Relaxed point defects in CaAs2Al2Si2 (R-3m)

Each is one defect in a periodic cell, named by the atoms that it adds and removes. Nearby atoms may have rearranged, and its site needn't be the most stable one. Unless it was free, the lattice is the bulk crystal's, which may come from another functional.

One interstitial H atom (Al14As14Ca7HSi14, charge +1), loosely relaxed in r2SCAN:
50
Lattice="-9.8374 3.4078 0 -1.9675 10.2233 0 -1.9675 -1.1359 -11.6011" pbc="T T T"
Ca -11.775 2.287 -11.566
Ca -3.932 2.284 -11.593
Ca -5.898 5.649 -11.572
Ca -9.853 5.68 -11.584
Ca -11.789 9.071 -11.577
Ca -7.902 9.105 -11.564
As -5.892 1.141 -9.656
As -11.793 4.546 -9.652
As -7.847 4.545 -9.674
As -3.918 4.524 -9.663
As -5.89 7.95 -9.671
As -11.783 11.351 -9.66
As -9.823 7.944 -9.645
Al -9.809 3.42 -8.665
Al -3.926 6.805 -8.667
Al -3.931 0.008 -8.642
Al -5.894 3.415 -8.614
Al -11.793 6.824 -8.612
Al -7.856 6.818 -8.622
Al -9.823 10.229 -8.617
Si -9.79 3.431 -6.236
Si -5.907 3.399 -6.179
Si -1.971 3.409 -6.182
Si -7.874 6.805 -6.188
Si -3.942 6.752 -6.235
Si -9.837 10.217 -6.186
Si -5.942 10.235 -6.198
Si -3.926 9.085 -5.757
Si -7.871 2.269 -5.425
Si -3.932 2.289 -5.426
Si -9.848 5.694 -5.428
Si -5.915 5.683 -5.428
Si -11.8 9.1 -5.429
Si -7.881 9.081 -5.427
H -3.783 9.015 -4.225
Al -7.884 2.287 -2.987
Al -3.971 2.261 -2.991
Al -9.829 5.677 -2.993
Al -5.901 5.66 -2.992
Al -1.991 5.662 -2.992
Al -7.898 9.1 -2.994
Al -3.946 9.081 -2.595
As -9.856 7.956 -1.96
As -1.984 1.175 -1.928
As -3.949 4.54 -1.949
As -7.88 4.556 -1.947
As -5.951 7.94 -1.927
As -1.944 7.933 -1.897
As -7.898 11.365 -1.949
Ca -5.904 3.407 -0.01

One interstitial H atom (Al32As32Ca16HSi32, charge -1), relaxed in r2SCAN:
113
Lattice="7.8699 -4.5437 -11.6011 0 9.0874 -11.6011 7.8699 4.5437 11.6011" pbc="T T T"
Al 7.841 2.239 -20.194
Al 5.862 5.672 -20.195
Si 9.836 5.68 -17.926
Si 7.855 2.266 -17.765
Si 5.89 5.671 -17.766
Si 7.891 4.554 -17.067
Al 7.882 4.548 -14.625
As 5.915 3.414 -13.568
As 9.836 3.4 -13.569
As 3.924 6.829 -13.552
As 7.864 6.817 -13.569
As 11.809 6.817 -13.569
As 7.88 -0.019 -13.55
Ca 5.907 -1.138 -11.61
Ca 3.95 2.281 -11.614
Ca 7.879 2.253 -11.618
Ca 1.966 5.685 -11.607
Ca 5.891 5.696 -11.618
Ca 9.835 5.679 -11.634
As 5.9 1.146 -9.674
As 9.838 1.121 -9.67
As 3.942 4.537 -9.675
As 7.874 4.548 -9.684
As 11.794 4.549 -9.684
As 9.834 7.944 -9.683
As 5.883 7.961 -9.672
As 13.783 7.956 -9.669
As 7.766 -2.212 -9.58
As 1.96 7.836 -9.585
Al 3.934 0 -8.638
Al 7.854 0.038 -8.594
Al 11.818 0.038 -8.594
Al 1.965 3.41 -8.638
Al 5.91 3.414 -8.646
Al 9.834 3.398 -8.636
Al 13.758 3.416 -8.648
Al 3.955 6.786 -8.596
Al 7.856 6.822 -8.637
Al 11.81 6.821 -8.634
Al 5.934 10.219 -8.596
Al 9.836 10.211 -8.647
Si 3.938 -0.003 -6.201
Si 7.87 0.013 -6.165
Si 11.802 0.014 -6.164
Si 1.965 3.413 -6.202
Si 5.915 3.417 -6.211
Si 9.835 3.408 -6.189
Si 13.753 3.418 -6.213
Si 3.944 6.811 -6.166
Si 7.866 6.815 -6.19
Si 11.802 6.815 -6.187
Si 5.91 10.217 -6.165
Si 9.835 10.206 -6.211
Si 9.838 -1.161 -5.465
Si 3.949 2.281 -5.479
Si 3.911 9.101 -5.465
Si 5.901 -1.136 -5.432
Si 7.869 2.282 -5.42
Si 11.803 2.283 -5.419
Si 1.966 5.678 -5.432
Si 5.909 5.674 -5.421
Si 9.835 5.679 -5.438
Si 13.761 5.674 -5.419
Si 7.877 9.081 -5.422
Si 11.794 9.082 -5.421
Al 3.957 2.282 -3.051
Al 9.837 -1.151 -3.023
Al 5.888 -1.129 -2.995
Al 7.859 2.269 -2.981
Al 11.816 2.27 -2.98
Al 1.969 5.661 -2.994
Al 5.895 5.669 -2.981
Al 9.839 5.679 -2.995
Al 13.779 5.669 -2.98
Al 3.923 9.092 -3.024
Al 7.875 9.095 -2.982
Al 11.801 9.094 -2.983
As 1.967 1.135 -2.165
As 9.836 1.12 -1.967
As 5.888 7.958 -1.97
As 5.882 1.136 -1.948
As 13.793 1.135 -1.948
As 3.925 4.524 -1.944
As 7.873 4.546 -1.945
As 11.801 4.545 -1.943
As 9.837 7.947 -1.944
As 7.88 11.373 -1.946
Ca 7.849 -0.002 -0.017
Ca 11.825 -0.001 -0.017
Ca 0.158 0.089 0.043
Ca 3.781 0.08 0.035
Ca 1.962 3.228 0.04
Ca 5.898 3.407 -0.006
Ca 9.835 3.389 -0.013
Ca 3.924 6.8 -0.017
Ca 7.852 6.825 -0.013
Ca 5.91 10.238 -0.017
H 1.985 1.143 0.701
As 7.878 2.266 1.928
As 11.795 2.268 1.927
As 5.902 5.692 1.929
As 9.837 5.68 1.923
As 7.86 9.08 1.928
As 4.024 2.331 2.013
Al 1.959 1.136 2.765
Al 7.866 4.544 2.962
Si 7.864 4.541 5.398
Si 9.837 3.389 6.123
Si 7.851 6.826 6.12
Si 5.903 3.409 6.17
Al 7.848 6.827 8.547
Al 5.918 3.413 8.608
Al 9.838 3.382 8.551
